Relaxed structures from a DFT study of interstitial He at the intrinsic stacking fault on (111) in AlAs (F-43m)

They can include metastable forms and reference structures, such as a clean host or a free molecule. Learned potentials proposed many of the starting structures, and made any amorphous part.

A guest at one site (Al96As96He), relaxed in r2SCAN:
193
Lattice="12.0466 -6.9551 0 0 13.9102 0 0 0 26.2534" pbc="T T T"
As 6.022 -3.477 2.446
As 10.038 -3.478 2.446
As 4.014 -0.001 2.447
As 8.031 -0.001 2.448
As 2.006 3.477 2.447
As 6.022 3.477 2.447
As 10.037 3.477 2.446
As -0.001 6.954 2.446
As 4.014 6.956 2.448
As 8.029 6.955 2.446
As 12.045 6.954 2.448
As 2.007 10.433 2.446
Al 8.03 -4.637 3.264
Al 2.007 -1.16 3.265
Al 6.022 -1.159 3.265
Al 10.039 -1.16 3.265
Al -0.001 2.318 3.265
Al 4.014 2.318 3.266
Al 8.03 2.318 3.266
Al 2.007 5.795 3.265
Al 6.022 5.796 3.266
Al 10.037 5.795 3.266
Al -0.001 9.273 3.264
Al 4.014 9.274 3.265
As 8.03 -4.637 5.723
As 2.007 -1.159 5.724
As 6.022 -1.159 5.724
As 10.038 -1.16 5.724
As -0.001 2.318 5.724
As 4.014 2.318 5.725
As 8.029 2.318 5.725
As 2.007 5.795 5.724
As 6.022 5.795 5.724
As 10.037 5.795 5.724
As -0.001 9.273 5.723
As 4.015 9.274 5.724
Al 10.038 -5.796 6.541
Al 4.015 -2.318 6.543
Al 8.03 -2.319 6.541
Al 2.007 1.159 6.543
Al 6.022 1.159 6.544
Al 10.038 1.159 6.541
Al -0.001 4.636 6.543
Al 4.014 4.636 6.543
Al 8.03 4.636 6.543
Al 2.007 8.114 6.541
Al 6.022 8.114 6.541
Al -0.001 11.591 6.541
As 10.037 -5.796 8.999
As 4.014 -2.318 9.001
As 8.03 -2.319 8.999
As 12.045 -2.319 9.001
As 2.007 1.159 9.002
As 6.022 1.159 9.002
As 10.038 1.159 8.999
As 4.014 4.636 9.002
As 8.03 4.636 9.002
As 12.045 4.636 8.999
As 2.006 8.114 8.998
As 6.022 8.114 8.999
Al 6.023 -3.478 9.824
Al 10.037 -3.478 9.824
Al 4.014 0 9.828
Al 8.031 -0.001 9.824
Al 2.006 3.478 9.828
Al 6.022 3.478 9.828
Al 10.038 3.477 9.824
Al -0.001 6.956 9.824
Al 4.014 6.956 9.824
Al 8.03 6.956 9.824
Al 12.045 6.954 9.824
Al 2.006 10.432 9.824
As 6.023 -3.478 12.29
As 10.035 -3.479 12.29
As 4.014 0.002 12.295
As 8.032 -0.001 12.289
As 12.045 0.002 12.29
As 2.007 3.478 12.294
As 6.022 3.478 12.295
As 10.039 3.476 12.29
As 4.014 6.958 12.289
As 8.029 6.957 12.29
As 12.042 6.954 12.289
As 2.005 10.433 12.29
Al 8.029 -2.318 13.117
Al 12.042 -2.317 13.108
Al 2.001 1.157 13.117
Al 6.027 1.157 13.119
Al 10.037 1.159 13.117
Al 4.014 4.643 13.118
Al 8.033 4.638 13.11
Al 12.045 4.637 13.117
Al 2.006 8.115 13.116
Al 6.021 8.114 13.117
Al 10.037 8.114 13.118
Al 4.014 11.59 13.109
As 10.039 -5.793 15.585
As 8.026 -2.317 15.584
As 12.02 -2.304 15.574
As 2 1.157 15.579
As 6.028 1.157 15.582
As 10.036 1.163 15.584
As 4.013 4.645 15.58
As 8.054 4.651 15.576
As 2.005 8.112 15.583
As 6.024 8.112 15.584
As 0.002 11.592 15.584
As 4.014 11.565 15.575
Al 10.028 -3.477 16.406
Al 0 0 16.403
Al 4.014 -0.042 16.389
Al 8.03 0.001 16.403
Al 12.042 0.008 16.406
Al 1.969 3.5 16.389
Al 6.058 3.501 16.39
Al 10.046 3.478 16.406
Al 4.014 6.956 16.403
Al 8.033 6.964 16.407
Al 2.002 10.426 16.406
Al 6.027 10.427 16.407
He 4.014 2.32 17.23
As 10.035 -3.476 18.864
As 0.001 0.001 18.863
As 4.014 -0.008 18.869
As 8.027 0.003 18.864
As 12.042 0.002 18.864
As 1.999 3.482 18.869
As 6.028 3.482 18.87
As 10.039 3.479 18.865
As 4.014 6.952 18.863
As 8.031 6.957 18.865
As 2.006 10.43 18.864
As 6.022 10.431 18.865
Al 8.029 -4.636 19.684
Al 12.043 -4.634 19.684
Al 6.02 -1.161 19.685
Al 10.034 -1.157 19.682
Al 4.014 2.318 19.728
Al 8.031 2.322 19.686
Al 12.045 2.319 19.684
Al 2.002 5.797 19.684
Al 6.025 5.796 19.686
Al 10.04 5.798 19.682
Al 4.014 9.27 19.682
Al 2.008 12.748 19.685
As 8.029 -4.636 22.144
As 12.043 -4.638 22.144
As 6.023 -1.16 22.145
As 10.038 -1.159 22.142
As 8.031 2.318 22.145
As 12.045 2.318 22.143
As 2.006 5.797 22.144
As 6.022 5.798 22.146
As 10.037 5.796 22.143
As 4.014 9.274 22.142
As 2.005 12.75 22.144
As 4.013 2.318 22.173
Al 4.014 -2.318 22.962
Al 8.031 -2.318 22.963
Al 12.045 -2.319 22.962
Al 1.999 1.155 22.969
Al 6.028 1.156 22.969
Al 10.038 1.158 22.963
Al 4.014 4.644 22.969
Al 8.03 4.637 22.963
Al 12.044 4.636 22.963
Al 2.007 8.115 22.962
Al 6.021 8.116 22.963
Al 10.036 8.114 22.963
As 4.014 -2.319 25.421
As 8.031 -2.319 25.422
As 12.045 -2.319 25.421
As 2.004 1.158 25.427
As 6.024 1.158 25.427
As 10.038 1.158 25.422
As 4.014 4.639 25.427
As 8.03 4.636 25.422
As 12.045 4.636 25.422
As 2.007 8.115 25.421
As 6.022 8.115 25.422
As 10.037 8.113 25.422
Al 6.022 -3.477 26.241
Al 10.038 -3.478 26.241
Al 4.014 -0.001 26.241
Al 8.032 -0.001 26.243
Al 2.006 3.478 26.242
Al 6.023 3.478 26.242
Al 10.037 3.477 26.241
Al 0 6.955 26.24
Al 4.014 6.957 26.243
Al 8.029 6.955 26.241
Al 12.043 6.954 26.243
Al 2.006 10.433 26.24

A guest at one site (Al96As96He), relaxed in r2SCAN:
193
Lattice="12.0466 -6.9551 0 0 13.9102 0 0 0 26.2534" pbc="T T T"
As 6.022 -3.478 2.446
As 10.038 -3.478 2.446
As -0.001 -0.001 2.446
As 4.014 0 2.447
As 8.03 -0.001 2.446
As 2.007 3.476 2.447
As 6.022 3.477 2.447
As 10.037 3.477 2.446
As -0.001 6.954 2.446
As 4.014 6.954 2.447
As 8.03 6.954 2.446
As 2.007 10.432 2.446
Al 2.007 -1.16 3.266
Al 6.022 -1.16 3.266
Al 10.038 -1.16 3.265
Al -0.001 2.318 3.266
Al 4.014 2.318 3.267
Al 8.03 2.318 3.266
Al 2.007 5.795 3.266
Al 6.022 5.795 3.266
Al 10.038 5.795 3.265
Al -0.001 9.273 3.264
Al 4.014 9.273 3.265
Al 8.03 9.273 3.264
As 6.021 -1.16 5.725
As 10.037 -1.16 5.724
As -0.001 2.317 5.725
As 4.014 2.317 5.727
As 8.029 2.318 5.725
As 12.045 2.317 5.722
As 2.006 5.794 5.725
As 6.022 5.794 5.725
As 10.037 5.795 5.724
As 4.014 9.272 5.724
As 8.03 9.273 5.722
As 2.007 12.75 5.725
Al 8.029 -2.32 6.541
Al 12.045 -2.319 6.544
Al 2.007 1.158 6.546
Al 6.021 1.158 6.546
Al 10.038 1.159 6.541
Al 4.014 4.635 6.546
Al 8.03 4.636 6.544
Al 12.045 4.635 6.541
Al 2.006 8.113 6.541
Al 6.023 8.114 6.541
Al 10.037 8.114 6.541
Al 4.014 11.59 6.544
As 8.029 -2.321 8.999
As 12.044 -2.319 9.002
As 2.007 1.159 9.005
As 6.021 1.159 9.005
As 10.039 1.159 8.999
As 4.014 4.636 9.005
As 8.03 4.636 9.003
As 12.045 4.633 8.999
As 2.004 8.114 8.999
As 6.024 8.115 8.999
As 10.036 8.114 8.999
As 4.014 11.59 9.002
Al 10.037 -3.479 9.827
Al 4.014 -0.004 9.833
Al 8.032 -0.002 9.819
Al 12.045 -0.001 9.827
Al 2.004 3.479 9.833
Al 6.024 3.479 9.834
Al 10.038 3.476 9.827
Al 4.014 6.958 9.819
Al 8.03 6.955 9.827
Al 12.043 6.952 9.818
Al 2.006 10.431 9.827
Al 6.022 10.432 9.827
As 6.024 -3.475 12.294
As 10.039 -3.481 12.294
As 4.015 0.002 12.299
As 8.051 -0.013 12.284
As 2.007 3.477 12.298
As 6.022 3.478 12.299
As 10.037 3.475 12.294
As 12.025 6.942 12.283
As 0.002 6.955 12.294
As 4.014 6.979 12.284
As 8.027 6.956 12.294
As 2.005 10.435 12.294
Al 4.015 -2.316 13.117
Al 8.033 -2.324 13.121
Al 1.972 1.14 13.11
Al 6.057 1.14 13.11
Al 10.044 1.159 13.122
Al 0 4.636 13.118
Al 8.03 4.637 13.119
Al 12.042 4.631 13.122
Al 4.014 4.676 13.111
Al 2.004 8.12 13.121
Al 6.025 8.12 13.122
Al 10.032 8.114 13.122
He 4.015 2.32 14.195
As 4.015 -2.319 15.585
As 8.033 -2.32 15.588
As 12.044 -2.317 15.585
As 1.981 1.145 15.592
As 6.051 1.145 15.592
As 10.042 1.158 15.588
As 8.033 4.639 15.586
As 12.044 4.634 15.588
As 4.016 4.67 15.593
As 2.006 8.119 15.588
As 6.024 8.119 15.589
As 10.035 8.113 15.588
Al 6.024 -3.474 16.407
Al 10.04 -3.479 16.406
Al 4.016 0.001 16.4
Al 8.045 -0.007 16.418
Al 2.007 3.48 16.4
Al 6.024 3.479 16.4
Al 10.038 3.476 16.406
Al 12.033 6.947 16.417
Al 0.002 6.955 16.407
Al 4.015 6.974 16.419
Al 8.029 6.956 16.407
Al 2.007 10.435 16.407
As 6.023 -3.476 18.866
As 10.039 -3.477 18.865
As 4.016 0.002 18.86
As 8.036 -0.002 18.873
As 2.008 3.478 18.861
As 6.023 3.479 18.861
As 10.039 3.478 18.865
As 0 6.956 18.866
As 4.016 6.961 18.874
As 8.03 6.956 18.866
As 12.042 6.953 18.873
As 2.008 10.435 18.865
Al 8.031 -4.636 19.684
Al 2.009 -1.157 19.684
Al 6.023 -1.158 19.684
Al 10.043 -1.161 19.689
Al 0.001 2.319 19.683
Al 4.016 2.32 19.681
Al 8.031 2.32 19.684
Al 2.008 5.796 19.684
Al 6.024 5.796 19.685
Al 10.035 5.795 19.688
Al 0 9.274 19.684
Al 4.015 9.279 19.689
As 8.031 -4.636 22.143
As 2.008 -1.158 22.143
As 6.023 -1.158 22.143
As 10.04 -1.16 22.147
As 0 2.319 22.143
As 4.015 2.319 22.141
As 8.031 2.319 22.143
As 2.008 5.796 22.144
As 6.023 5.796 22.144
As 10.037 5.795 22.146
As 0 9.274 22.143
As 4.015 9.276 22.147
Al 10.039 -5.795 22.962
Al 4.015 -2.316 22.964
Al 8.031 -2.318 22.962
Al 2.008 1.16 22.962
Al 6.023 1.16 22.962
Al 10.039 1.16 22.962
Al 0.001 4.636 22.964
Al 4.016 4.636 22.963
Al 8.03 4.636 22.965
Al 2.008 8.114 22.963
Al 6.023 8.115 22.963
Al 0 11.592 22.962
As 10.038 -5.796 25.421
As 4.015 -2.317 25.423
As 8.03 -2.319 25.421
As 2.007 1.159 25.421
As 6.023 1.159 25.421
As 10.038 1.159 25.422
As 0 4.636 25.423
As 4.015 4.636 25.422
As 8.03 4.636 25.423
As 2.007 8.114 25.422
As 6.023 8.114 25.422
As -0.001 11.592 25.421
Al 6.023 -3.477 26.241
Al 10.038 -3.478 26.24
Al 0 0 26.24
Al 4.015 0.001 26.241
Al 8.03 0 26.24
Al 2.008 3.477 26.241
Al 6.022 3.477 26.242
Al 10.038 3.477 26.241
Al 0 6.955 26.24
Al 4.015 6.955 26.241
Al 8.03 6.955 26.241
Al 2.007 10.433 26.241

A guest at one site (Al96As96He), relaxed in r2SCAN:
193
Lattice="12.0466 -6.9551 0 0 13.9102 0 0 0 26.2534" pbc="T T T"
As 6.023 -3.478 2.446
As 10.038 -3.477 2.446
As 0.001 0.001 2.445
As 4.015 0.001 2.446
As 8.029 0.001 2.445
As 2.008 3.477 2.446
As 6.022 3.477 2.446
As 10.038 3.478 2.446
As -0.001 6.955 2.446
As 4.015 6.953 2.445
As 8.031 6.955 2.446
As 2.007 10.433 2.446
Al 8.031 -4.637 3.265
Al 2.008 -1.159 3.265
Al 6.022 -1.159 3.265
Al 10.037 -1.158 3.263
Al 0 2.318 3.265
Al 4.015 2.318 3.268
Al 8.03 2.319 3.265
Al 2.007 5.795 3.265
Al 6.023 5.795 3.265
Al 10.04 5.797 3.263
Al -0.001 9.273 3.265
Al 4.015 9.271 3.263
As 8.03 -4.637 5.724
As 2.008 -1.159 5.724
As 6.022 -1.159 5.724
As 10.034 -1.157 5.721
As 0 2.318 5.724
As 4.015 2.318 5.728
As 8.03 2.318 5.724
As 2.007 5.795 5.724
As 6.022 5.795 5.724
As 10.043 5.798 5.721
As -0.001 9.273 5.724
As 4.015 9.268 5.721
Al 10.039 -5.794 6.543
Al 8.029 -2.319 6.543
Al 12.042 -2.316 6.534
Al 2.007 1.159 6.549
Al 6.023 1.159 6.548
Al 10.038 1.161 6.543
Al 4.015 4.637 6.548
Al 8.035 4.639 6.534
Al 2.006 8.113 6.543
Al 6.024 8.113 6.543
Al 0.001 11.591 6.543
Al 4.015 11.587 6.534
As 10.04 -5.793 9.002
As 8.027 -2.318 9.002
As 12.025 -2.306 8.992
As 2.007 1.159 9.006
As 6.023 1.159 9.006
As 10.036 1.162 9.002
As 4.015 4.637 9.006
As 8.052 4.649 8.992
As 2.005 8.111 9.002
As 6.025 8.111 9.002
As 0.004 11.592 9.002
As 4.015 11.567 8.992
Al 10.031 -3.476 9.83
Al 0.001 0.001 9.827
Al 4.015 -0.039 9.819
Al 8.029 0.001 9.827
Al 12.042 0.006 9.83
Al 1.974 3.497 9.819
Al 6.057 3.497 9.819
Al 10.046 3.479 9.83
Al 4.015 6.954 9.827
Al 8.035 6.961 9.83
Al 2.005 10.426 9.83
Al 6.026 10.426 9.83
He 4.015 2.318 10.897
As 10.034 -3.476 12.296
As 4.015 -0.033 12.301
As 8.032 -0.001 12.294
As 12.042 0.003 12.296
As 1.979 3.494 12.301
As 6.051 3.494 12.301
As 10.043 3.48 12.296
As 4.015 6.957 12.294
As 8.034 6.958 12.296
As 12.045 6.954 12.294
As 2.007 10.428 12.296
As 6.023 10.428 12.296
Al 10.04 -5.793 13.122
Al 8.027 -2.319 13.122
Al 12.031 -2.31 13.133
Al 2.006 1.159 13.115
Al 6.023 1.158 13.115
Al 10.036 1.162 13.122
Al 4.015 4.637 13.115
Al 8.045 4.645 13.133
Al 2.005 8.111 13.122
Al 6.024 8.111 13.122
Al 0.003 11.592 13.122
Al 4.015 11.574 13.133
As 10.039 -5.794 15.589
As 8.029 -2.318 15.589
As 12.042 -2.316 15.596
As 2.008 1.16 15.583
As 6.022 1.16 15.583
As 10.037 1.161 15.589
As 4.015 4.636 15.583
As 8.035 4.639 15.596
As 2.006 8.113 15.589
As 6.024 8.113 15.589
As 0.001 11.592 15.589
As 4.015 11.587 15.596
Al 10.035 -3.477 16.41
Al 0.001 0.001 16.405
Al 4.015 0 16.404
Al 8.029 0.001 16.405
Al 12.044 0.002 16.41
Al 2.007 3.478 16.404
Al 6.023 3.478 16.404
Al 10.041 3.478 16.41
Al 4.015 6.953 16.405
Al 8.032 6.957 16.41
Al 2.006 10.43 16.41
Al 6.024 10.43 16.41
As 6.023 -3.479 18.868
As 10.037 -3.478 18.868
As 0 0 18.864
As 4.015 0 18.863
As 8.03 0 18.864
As 2.007 3.477 18.863
As 6.023 3.477 18.863
As 10.039 3.477 18.868
As -0.001 6.956 18.868
As 4.015 6.954 18.864
As 8.031 6.956 18.868
As 2.007 10.432 18.868
Al 8.031 -4.637 19.688
Al 2.008 -1.159 19.684
Al 6.022 -1.159 19.684
Al 10.037 -1.159 19.685
Al 0 2.319 19.684
Al 4.015 2.318 19.682
Al 8.03 2.319 19.684
Al 2.007 5.795 19.684
Al 6.023 5.795 19.684
Al 10.039 5.796 19.685
Al -0.001 9.273 19.688
Al 4.015 9.272 19.685
As 8.031 -4.637 22.146
As 2.007 -1.159 22.143
As 6.023 -1.159 22.143
As 10.038 -1.159 22.144
As 0 2.318 22.143
As 4.015 2.318 22.142
As 8.03 2.318 22.143
As 2.007 5.796 22.143
As 6.023 5.796 22.143
As 10.039 5.796 22.144
As -0.001 9.273 22.146
As 4.015 9.273 22.144
Al 10.039 -5.796 22.963
Al 4.015 -2.318 22.962
Al 8.03 -2.318 22.963
Al 2.008 1.159 22.961
Al 6.022 1.159 22.961
Al 10.038 1.159 22.963
Al -0.001 4.637 22.962
Al 4.015 4.636 22.961
Al 8.031 4.637 22.962
Al 2.007 8.114 22.963
Al 6.023 8.114 22.963
Al 0 11.592 22.963
As 10.039 -5.796 25.422
As 4.015 -2.318 25.421
As 8.03 -2.318 25.422
As 2.008 1.159 25.421
As 6.022 1.159 25.421
As 10.038 1.159 25.422
As 0 4.637 25.421
As 4.015 4.636 25.421
As 8.03 4.637 25.421
As 2.007 8.114 25.422
As 6.023 8.114 25.422
As 0 11.592 25.422
Al 6.023 -3.478 26.24
Al 10.038 -3.478 26.24
Al 0 0 26.239
Al 4.015 0 26.24
Al 8.03 0 26.239
Al 2.008 3.477 26.24
Al 6.023 3.477 26.24
Al 10.038 3.478 26.24
Al -0.001 6.955 26.24
Al 4.015 6.954 26.239
Al 8.031 6.955 26.24
Al 2.007 10.433 26.24

A guest at one site (Al96As96He), relaxed in r2SCAN:
193
Lattice="12.0466 -6.9551 0 0 13.9102 0 0 0 26.2534" pbc="T T T"
He 4.015 2.318 0.807
As 10.036 -3.476 2.447
As 0.002 0.001 2.446
As 8.028 0.001 2.446
As 12.044 0.002 2.446
As 10.041 3.479 2.447
As 4.015 6.952 2.445
As 8.033 6.956 2.447
As 2.008 10.43 2.447
As 6.023 10.43 2.447
As 4.015 -0.008 2.452
As 2 3.481 2.452
As 6.029 3.481 2.451
Al 8.031 -4.637 3.266
Al 12.044 -4.634 3.267
Al 6.022 -1.162 3.267
Al 10.036 -1.157 3.265
Al 4.015 2.318 3.31
Al 8.032 2.321 3.267
Al 2.004 5.796 3.267
Al 6.026 5.796 3.267
Al 10.041 5.798 3.265
Al 0 9.274 3.266
Al 4.015 9.27 3.265
Al 2.009 12.748 3.268
As 8.031 -4.637 5.726
As 12.045 -4.637 5.727
As 6.024 -1.16 5.727
As 10.038 -1.159 5.725
As 8.032 2.318 5.727
As 2.007 5.798 5.727
As 6.023 5.798 5.727
As 10.039 5.796 5.725
As 0 9.274 5.726
As 4.015 9.274 5.725
As 2.006 12.75 5.728
As 4.015 2.318 5.755
Al 10.038 -5.797 6.546
Al 4.015 -2.319 6.545
Al 8.032 -2.319 6.546
Al 10.039 1.159 6.546
Al -0.001 4.637 6.545
Al 8.031 4.637 6.544
Al 12.045 4.636 6.546
Al 2.008 8.116 6.545
Al 6.023 8.116 6.545
Al 2.001 1.155 6.551
Al 6.029 1.156 6.551
Al 4.015 4.644 6.55
As 10.038 -5.796 9.004
As 4.015 -2.319 9.004
As 8.031 -2.319 9.004
As 2.006 1.158 9.008
As 6.025 1.158 9.008
As 10.039 1.159 9.004
As -0.001 4.637 9.003
As 4.015 4.639 9.007
As 8.031 4.637 9.003
As 2.007 8.115 9.004
As 6.023 8.115 9.004
As -0.001 11.592 9.004
Al 6.023 -3.477 9.829
Al 10.039 -3.478 9.829
Al 4.015 -0.001 9.829
Al 8.033 -0.001 9.831
Al 2.007 3.478 9.829
Al 6.024 3.478 9.829
Al 10.038 3.477 9.829
Al 0 6.955 9.829
Al 4.015 6.957 9.831
Al 8.03 6.955 9.829
Al 12.045 6.954 9.831
Al 2.007 10.433 9.829
As 6.023 -3.477 12.295
As 10.039 -3.478 12.295
As -0.001 0 12.297
As 4.015 0 12.295
As 8.032 0 12.296
As 2.007 3.477 12.295
As 6.023 3.477 12.295
As 10.038 3.477 12.295
As 0 6.955 12.295
As 4.015 6.956 12.296
As 8.03 6.955 12.295
As 2.008 10.433 12.295
Al 10.038 -5.796 13.12
Al 4.015 -2.318 13.12
Al 8.031 -2.319 13.12
Al 2.007 1.159 13.119
Al 6.023 1.159 13.119
Al 10.039 1.159 13.12
Al 0 4.636 13.12
Al 4.015 4.636 13.119
Al 8.031 4.636 13.12
Al 2.007 8.115 13.12
Al 6.023 8.115 13.12
Al -0.001 11.591 13.12
As 10.039 -5.796 15.586
As 4.015 -2.318 15.587
As 8.031 -2.319 15.586
As 2.008 1.159 15.585
As 6.023 1.159 15.585
As 10.039 1.159 15.586
As 0 4.637 15.586
As 4.015 4.636 15.585
As 8.031 4.637 15.586
As 2.007 8.114 15.586
As 6.023 8.114 15.586
As 0 11.592 15.586
Al 6.023 -3.478 16.404
Al 10.039 -3.477 16.404
Al 0.001 0 16.403
Al 4.015 0 16.404
Al 8.03 0 16.403
Al 2.008 3.477 16.404
Al 6.023 3.477 16.404
Al 10.039 3.478 16.404
Al 0 6.955 16.404
Al 4.015 6.954 16.403
Al 8.031 6.955 16.404
Al 2.008 10.432 16.404
As 6.023 -3.479 18.862
As 10.038 -3.477 18.862
As 0.001 0.001 18.861
As 4.015 0 18.863
As 8.03 0 18.861
As 2.008 3.477 18.862
As 6.023 3.477 18.862
As 10.039 3.478 18.862
As -0.001 6.955 18.862
As 4.015 6.953 18.861
As 8.032 6.955 18.862
As 2.008 10.432 18.862
Al 8.031 -4.637 19.681
Al 2.008 -1.16 19.68
Al 6.023 -1.16 19.68
Al 10.037 -1.158 19.679
Al 0 2.319 19.68
Al 4.016 2.318 19.684
Al 8.031 2.319 19.68
Al 2.007 5.796 19.679
Al 6.024 5.796 19.68
Al 10.041 5.797 19.679
Al 0 9.273 19.681
Al 4.016 9.271 19.679
As 8.031 -4.637 22.141
As 6.023 -1.161 22.139
As 10.035 -1.157 22.137
As 0 2.319 22.139
As 4.015 2.318 22.143
As 8.032 2.319 22.138
As 2.006 5.796 22.138
As 6.024 5.796 22.138
As 10.043 5.798 22.138
As -0.001 9.273 22.141
As 4.015 9.269 22.137
As 2.008 12.749 22.139
Al 10.039 -5.795 22.959
Al 8.03 -2.319 22.96
Al 12.043 -2.316 22.951
Al 2.006 1.157 22.959
Al 6.025 1.158 22.959
Al 10.038 1.16 22.959
Al 4.015 4.639 22.959
Al 8.035 4.639 22.95
Al 2.006 8.113 22.959
Al 6.024 8.113 22.959
Al 0.001 11.591 22.96
Al 4.015 11.587 22.951
As 10.04 -5.794 25.419
As 8.028 -2.319 25.419
As 12.023 -2.305 25.41
As 2.001 1.156 25.414
As 6.029 1.155 25.414
As 10.037 1.162 25.419
As 4.015 4.644 25.414
As 8.054 4.65 25.409
As 2.005 8.112 25.419
As 6.024 8.111 25.419
As 0.003 11.592 25.419
As 4.016 11.564 25.41
Al 10.031 -3.478 26.242
Al 0 0 26.238
Al 4.015 -0.042 26.225
Al 8.031 -0.001 26.238
Al 12.042 0.007 26.241
Al 1.972 3.499 26.225
Al 6.059 3.498 26.225
Al 10.047 3.478 26.241
Al 4.015 6.955 26.238
Al 8.035 6.962 26.241
Al 2.003 10.426 26.242
Al 6.028 10.425 26.241

A guest at one site (Al96As96He), relaxed in r2SCAN:
193
Lattice="12.0466 -6.9551 0 0 13.9102 0 0 0 26.2534" pbc="T T T"
He 2.007 1.16 1.625
As 10.035 -3.475 2.447
As 8.039 -0.002 2.446
As 12.044 0.009 2.446
As 6.025 3.479 2.447
As 10.032 3.471 2.447
As 4.018 6.964 2.446
As 8.021 6.953 2.446
As 2.008 10.43 2.447
As 6.029 10.426 2.446
As 4.059 -0.025 2.464
As 2.007 3.528 2.464
As 12.002 6.93 2.465
Al 12.039 -4.632 3.273
Al 6.051 -1.176 3.279
Al 10.044 -1.158 3.267
Al 4.022 2.322 3.273
Al 8.028 2.314 3.268
Al 12.043 2.323 3.268
Al 2.007 5.829 3.279
Al 6.018 5.796 3.267
Al 10.01 5.78 3.279
Al 4.019 9.278 3.267
Al 8.033 9.269 3.267
Al 2.007 12.743 3.273
As 8.031 -4.637 5.727
As 12.044 -4.636 5.731
As 6.029 -1.163 5.735
As 10.039 -1.159 5.727
As 4.016 2.319 5.731
As 8.03 2.318 5.727
As 2.007 5.803 5.735
As 6.022 5.796 5.727
As 10.032 5.793 5.736
As -0.001 9.275 5.727
As 4.016 9.275 5.727
As 2.007 12.749 5.731
Al 4.017 -2.319 6.548
Al 2.007 1.159 6.545
Al 6.024 1.158 6.547
Al 10.038 1.159 6.546
Al 0 4.639 6.548
Al 4.015 4.639 6.547
Al 12.044 4.636 6.548
Al 6.023 8.114 6.546
Al 10.037 8.113 6.548
Al 8.035 -2.321 6.551
Al 8.026 4.634 6.551
Al 2.007 8.12 6.551
As 10.038 -5.796 9.006
As 4.016 -2.318 9.006
As 8.032 -2.319 9.008
As 2.007 1.159 9.004
As 6.023 1.159 9.005
As 10.038 1.159 9.004
As -0.001 4.637 9.006
As 4.015 4.637 9.005
As 8.028 4.636 9.008
As 2.007 8.117 9.008
As 6.023 8.114 9.004
As -0.001 11.592 9.006
Al 6.023 -3.478 9.83
Al 10.04 -3.478 9.832
Al 0 0 9.83
Al 4.015 0 9.829
Al 8.031 0 9.83
Al 2.007 3.478 9.829
Al 6.021 3.477 9.831
Al 10.038 3.477 9.83
Al -0.001 6.956 9.83
Al 4.015 6.956 9.83
Al 8.03 6.955 9.83
Al 2.007 10.434 9.832
As 6.023 -3.478 12.296
As 10.039 -3.478 12.297
As -0.001 0 12.296
As 4.015 0 12.295
As 8.031 0 12.296
As 2.007 3.477 12.295
As 6.022 3.477 12.297
As 10.038 3.477 12.296
As -0.001 6.955 12.296
As 4.015 6.955 12.296
As 8.03 6.955 12.296
As 2.007 10.433 12.297
Al 10.038 -5.796 13.12
Al 4.015 -2.318 13.121
Al 8.03 -2.318 13.12
Al 2.007 1.159 13.12
Al 6.023 1.159 13.12
Al 10.038 1.159 13.121
Al 0 4.637 13.12
Al 4.014 4.637 13.12
Al 8.031 4.637 13.119
Al 2.007 8.114 13.12
Al 6.022 8.114 13.121
Al -0.001 11.592 13.12
As 10.038 -5.796 15.586
As 4.015 -2.318 15.586
As 8.029 -2.318 15.585
As 2.007 1.159 15.587
As 6.023 1.159 15.586
As 10.038 1.159 15.587
As -0.001 4.637 15.586
As 4.015 4.637 15.586
As 8.031 4.637 15.585
As 2.007 8.113 15.585
As 6.023 8.114 15.587
As -0.001 11.592 15.586
Al 6.023 -3.477 16.404
Al 10.037 -3.477 16.402
Al -0.001 0 16.404
Al 4.015 0 16.404
Al 8.03 0 16.404
Al 2.007 3.478 16.403
Al 6.024 3.478 16.402
Al 10.038 3.478 16.404
Al -0.001 6.955 16.404
Al 4.015 6.955 16.404
Al 8.031 6.955 16.404
Al 2.007 10.432 16.402
As 6.022 -3.477 18.863
As 10.036 -3.476 18.859
As -0.001 0 18.862
As 4.015 0 18.862
As 8.03 0.001 18.863
As 2.007 3.478 18.861
As 6.025 3.479 18.859
As 10.039 3.478 18.863
As -0.001 6.955 18.862
As 4.015 6.955 18.862
As 8.031 6.956 18.863
As 2.007 10.43 18.859
Al 8.03 -4.636 19.681
Al 12.043 -4.635 19.675
Al 6.023 -1.159 19.681
Al 10.038 -1.159 19.681
Al 4.018 2.321 19.675
Al 8.031 2.319 19.681
Al 2.007 5.796 19.681
Al 6.023 5.797 19.681
Al 10.038 5.796 19.682
Al -0.001 9.273 19.681
Al 4.015 9.273 19.681
Al 2.007 12.748 19.675
As 8.03 -4.636 22.14
As 12.04 -4.633 22.131
As 6.023 -1.159 22.141
As 10.037 -1.159 22.14
As 4.02 2.322 22.131
As 8.031 2.319 22.14
As 2.007 5.797 22.14
As 6.023 5.797 22.14
As 10.038 5.796 22.141
As -0.001 9.273 22.14
As 4.015 9.273 22.14
As 2.007 12.745 22.131
Al 2.007 1.159 22.924
Al 10.037 -5.795 22.958
Al 4.015 -2.319 22.958
Al 8.03 -2.318 22.96
Al 12.045 -2.317 22.958
Al 6.024 1.16 22.958
Al 10.038 1.159 22.96
Al 4.015 4.638 22.958
Al 8.03 4.637 22.96
Al 2.007 8.115 22.96
Al 6.023 8.115 22.959
Al -0.001 11.591 22.958
As 8.031 -2.318 25.419
As 12.043 -2.314 25.417
As 2.007 1.16 25.365
As 6.027 1.16 25.417
As 10.038 1.16 25.419
As 4.018 4.64 25.417
As 8.029 4.636 25.42
As 12.044 4.633 25.418
As 2.007 8.115 25.42
As 6.023 8.115 25.419
As 10.033 8.115 25.417
As 4.016 11.588 25.418
Al 6.025 -3.479 26.24
Al 10.038 -3.477 26.24
Al 4.023 -0.005 26.232
Al 8.033 -0.001 26.24
Al 2.007 3.488 26.233
Al 6.022 3.477 26.24
Al 10.036 3.477 26.24
Al 0 6.958 26.239
Al 4.015 6.958 26.239
Al 8.028 6.954 26.24
Al 12.038 6.951 26.233
Al 2.007 10.433 26.24
